Relaxed surfaces of Ag2SeF6 (P42/mnm)

Miller indices refer to the conventional cell with roughly a = 5.1 Å, c = 10.4 Å. A slab's termination, or an adsorbate's site, needn't be the most stable one. Unless it was free, the lattice is the bulk crystal's, which may come from another functional.

A (211) slab (32 Ag, 96 F and 16 Se atoms), relaxed in r2SCAN+rVV10 with the first 52 atoms held:
144
Lattice="11.6581 0 0 4.631 10.6548 0 0 0 32.1025" pbc="T T F"
F 10.79 6.813 12.746
F 9.954 1.409 13.122
F 4.125 1.48 13.248
Ag 3.154 3.696 13.415
F 13.36 5.696 13.369
F 4.961 7.167 13.38
Ag 11.299 9.024 13.415
F 1.812 0.023 13.562
F 7.531 6.05 14.004
F 7.641 0.377 14.197
Ag 6.189 2.377 14.152
Ag 14.333 7.705 14.152
F 9.012 9.561 14.186
F 5.218 4.594 14.319
F 11.047 4.664 14.445
F 14.841 9.915 14.821
Se 9.343 1.006 14.917
Se 5.829 6.334 14.917
F 8.475 2.752 15.014
F 12.269 8.004 15.39
F 6.44 8.074 15.516
F 11.044 1.635 15.637
F 2.646 3.106 15.648
Ag 8.983 4.963 15.683
Ag 5.47 10.29 15.683
F 4.127 6.617 15.83
F 5.215 1.99 16.272
Ag 12.018 3.644 16.42
Ag 8.504 8.971 16.42
F 6.697 5.5 16.454
F 9.957 6.972 16.465
F 2.903 0.533 16.587
F 8.732 0.603 16.713
F 12.526 5.855 17.089
Se 3.514 2.273 17.185
Se 11.658 7.601 17.185
F 10.79 9.346 17.282
F 9.954 3.943 17.658
F 4.125 4.013 17.784
F 13.36 8.229 17.906
F 4.961 9.701 17.916
Ag 6.668 0.902 17.951
Ag 3.154 6.23 17.951
F 1.812 2.557 18.098
F 7.531 8.584 18.54
F 4.381 1.44 18.722
F 7.641 2.911 18.733
Ag 6.189 4.911 18.688
Ag 14.333 10.238 18.688
F 5.218 7.127 18.855
F 11.047 7.198 18.981
F 10.21 1.794 19.357
F 9.797 2.886 7.277
F 1.598 1.59 7.843
F 5.852 1.128 7.908
F 7.786 9.767 7.871
F 11.847 4.525 8.013
Se 7.967 7.93 8.05
Ag 8.064 1.345 8.178
Ag 3.734 1.749 8.178
F 9.845 8.176 8.165
F 6.175 7.822 8.401
Se 11.211 2.865 8.479
F 13.483 9.569 8.542
F 8.31 6.206 8.645
F 4.32 4.071 8.919
Ag 5.686 10.493 9.088
F 10.297 1.348 9.345
F 10.104 3.785 9.497
Ag 10.533 6.355 9.541
F 7.304 3.17 9.639
Ag 10.116 10.439 9.615
Ag 2.388 4.765 9.717
F 8.066 8.319 9.749
F 12.315 2.914 10.037
F 14.336 7.613 9.994
F 12.049 8.462 10.159
Se 13.607 9.24 10.333
Se 5.773 3.999 10.477
F 5.102 2.376 10.629
F 7.816 0.198 10.652
F 12.23 5.553 10.766
F 4.416 9.682 10.767
F 6.69 5.95 10.951
Ag 5.239 7.625 10.976
F 2.584 0.344 11.071
Ag 8.831 2.309 11.263
F 4.333 4.597 11.52
F 9.698 9.548 11.638
Ag 11.904 1.127 11.677
Ag 8.643 6.616 11.815
F 6.655 3.603 12.012
F 9.94 4.356 12.16
F 13.397 8.724 12.192
F 7.305 8.664 12.366
Se 11.639 5.013 12.715
Se 8.055 10.307 12.659
F 12.415 3.266 12.785
F 8.586 5.341 19.317
Se 9.362 3.594 19.388
Se 5.919 8.955 19.444
F 6.669 10.597 19.737
F 11.061 4.251 19.943
F 12.235 10.538 19.91
F 2.688 5.004 20.091
Ag 12.358 1.991 20.287
Ag 9.097 7.48 20.425
F 4.276 9.714 20.464
F 5.009 4.01 20.583
Ag 12.17 6.298 20.84
F 6.758 8.263 21.031
Ag 4.104 0.982 21.127
F 2.653 2.657 21.152
F 8.771 3.054 21.337
F 9.557 9.58 21.336
F 4.241 6.231 21.473
F 13.185 8.409 21.451
Se 3.57 4.608 21.626
Se 12.025 10.022 21.77
F 8.952 0.145 21.943
F 6.665 0.994 22.109
F 8.686 5.693 22.065
F 1.276 0.288 22.353
Ag 6.955 3.842 22.385
F 13.697 5.437 22.464
Ag 3.857 8.823 22.488
Ag 10.468 2.252 22.562
F 10.897 4.822 22.606
F 10.704 7.259 22.758
Ag 8.288 8.768 23.014
F 5.023 4.536 23.184
F 12.691 2.401 23.458
Se 9.79 5.742 23.623
F 12.149 9.693 23.561
F 3.168 0.785 23.702
F 11.156 0.431 23.937
Ag 5.608 6.858 23.925
Ag 12.937 7.261 23.925
Se 1.375 0.677 24.053
F 9.154 4.082 24.089
F 3.491 7.479 24.195
F 6.187 9.495 24.231
F 7.745 7.017 24.259
F 11.204 5.721 24.826

A (110) slab (20 Ag, 60 F and 10 Se atoms), relaxed in r2SCAN+rVV10 with the first 24 atoms held:
90
Lattice="7.3477 0 0 0 10.4364 0 0 0 32.9729" pbc="T T F"
F 0 3.783 14.136
F 0 6.653 14.136
F 0 0 14.548
F 3.674 0 14.751
F 3.674 3.783 15.163
F 3.674 6.653 15.163
Se 0 0 16.486
F 1.323 1.435 16.486
F 6.025 1.435 16.486
Ag 3.674 1.695 16.486
Ag 0 3.523 16.486
F 1.735 5.218 16.486
Se 3.674 5.218 16.486
F 5.613 5.218 16.486
Ag 0 6.913 16.486
Ag 3.674 8.742 16.486
F 1.323 9.001 16.486
F 6.025 9.001 16.486
F 3.674 3.783 17.809
F 3.674 6.653 17.809
F 3.674 0 18.222
F 0 0 18.425
F 0 3.783 18.837
F 0 6.653 18.837
F 0 0 7.095
F 3.674 3.982 7.97
F 3.674 6.454 7.97
Se 0 0 8.842
F 1.327 1.437 8.759
F 6.021 1.437 8.759
F 1.327 9 8.759
F 6.021 9 8.759
Ag 3.674 1.579 9.135
F 1.727 5.218 9.103
F 5.621 5.218 9.103
Ag 3.674 8.857 9.135
Ag 0 3.47 9.226
Se 3.674 5.218 9.246
Ag 0 6.967 9.226
F 3.674 3.473 10.491
F 3.674 6.964 10.491
F 3.674 0 10.796
F 0 0 11.006
F 0 3.718 11.521
F 0 6.719 11.521
Ag 0 1.612 12.707
Ag 0 8.824 12.707
Ag 3.674 3.523 12.791
Ag 3.674 6.914 12.791
Se 3.674 0 12.926
Se 0 5.218 12.873
F 1.923 5.218 12.946
F 5.425 5.218 12.946
F 2.359 1.404 13.071
F 4.988 1.404 13.071
F 2.359 9.032 13.071
F 4.988 9.032 13.071
F 2.359 1.404 19.902
F 4.988 1.404 19.902
F 2.359 9.032 19.902
F 4.988 9.032 19.902
Se 3.674 0 20.047
F 1.923 5.218 20.027
F 5.425 5.218 20.027
Se 0 5.218 20.099
Ag 3.674 3.523 20.182
Ag 3.674 6.914 20.182
Ag 0 1.612 20.265
Ag 0 8.824 20.265
F 0 3.718 21.452
F 0 6.719 21.452
F 0 0 21.967
F 3.674 0 22.177
F 3.674 3.473 22.482
F 3.674 6.964 22.482
Ag 0 3.47 23.747
Se 3.674 5.218 23.727
Ag 0 6.967 23.747
Ag 3.674 1.579 23.838
Ag 3.674 8.857 23.838
F 1.727 5.218 23.87
F 5.621 5.218 23.87
Se 0 0 24.131
F 1.327 1.437 24.214
F 6.021 1.437 24.214
F 1.327 9 24.214
F 6.021 9 24.214
F 3.674 3.982 25.002
F 3.674 6.454 25.002
F 0 0 25.878

A (102) slab (20 Ag, 60 F and 10 Se atoms), relaxed in r2SCAN+rVV10 with the first 36 atoms held:
90
Lattice="5.1956 0 0 0 14.7273 0 0 0 32.9111" pbc="T T F"
F 1.371 6.428 12.825
Ag 0 1.233 13.049
F 3.533 11.249 13.345
F 4.26 7.753 13.529
Se 2.598 12.926 13.694
F 0.935 3.373 13.86
F 1.662 14.603 14.044
Ag 0 9.892 14.339
F 3.825 4.697 14.564
F 1.227 11.959 14.666
Ag 2.598 6.764 14.89
F 4.26 2.053 15.185
F 3.533 13.283 15.37
Se 0 3.73 15.535
F 1.662 8.904 15.7
F 0.935 5.407 15.885
Ag 2.598 0.696 16.18
F 3.969 10.228 16.405
F 1.371 2.763 16.507
Ag 0 12.294 16.731
F 3.533 7.583 17.026
F 4.26 4.087 17.211
Se 2.598 9.261 17.376
F 0.935 14.434 17.541
F 1.662 10.938 17.726
Ag 0 6.227 18.021
F 3.825 1.031 18.245
F 1.227 8.293 18.347
Ag 2.598 3.098 18.572
F 4.26 13.114 18.867
F 3.533 9.617 19.051
Se 0 0.064 19.217
F 1.662 5.238 19.382
F 0.935 1.741 19.567
Ag 2.598 11.757 19.862
F 3.969 6.562 20.086
F 1.391 12.229 7.455
F 3.797 13.156 7.726
F 4.02 5.302 7.95
Se 2.948 11.541 8.071
F 2.025 0.865 8.535
F 2.079 10.122 8.867
Ag 0.317 13.891 9.116
Ag 0.304 4.497 9.153
F 4.452 11.086 9.15
Ag 2.648 6.189 9.294
F 4.063 2.173 9.439
F 2.478 12.366 9.553
Se 2.533 1.556 10.153
F 0.816 7.134 10.221
F 3.384 0.062 10.382
F 1.933 4.021 10.415
F 1.007 0.49 10.919
F 3.725 8.094 10.974
Ag 4.816 12.041 11.219
Ag 2.599 10.188 11.277
F 4.443 5.942 11.752
F 3.209 1.962 11.945
Se 0.038 7.5 11.89
F 0.428 9.911 11.979
F 1.738 12.594 12.015
Ag 2.687 4.299 12.538
F 4.1 13.737 12.762
F 1.502 13.981 20.15
Ag 0.089 8.692 20.373
F 4.336 0.396 20.896
F 3.026 3.08 20.933
Se 2.636 5.49 21.021
F 0.612 11.028 20.967
F 1.845 7.048 21.159
Ag 0.001 2.802 21.634
Ag 2.218 0.949 21.692
F 1.127 4.896 21.937
F 3.605 12.5 21.992
F 4.531 8.97 22.496
F 0.787 12.929 22.529
F 3.413 5.857 22.69
Se 5.131 11.435 22.758
F 5.075 0.625 23.358
F 1.465 10.818 23.472
Ag 0.05 6.802 23.618
F 1.854 1.904 23.761
Ag 2.901 8.493 23.758
Ag 2.914 13.827 23.795
F 4.677 2.868 24.044
F 4.623 12.125 24.376
Se 0.35 1.449 24.84
F 1.422 7.688 24.961
F 1.199 14.561 25.185
F 3.989 0.761 25.456
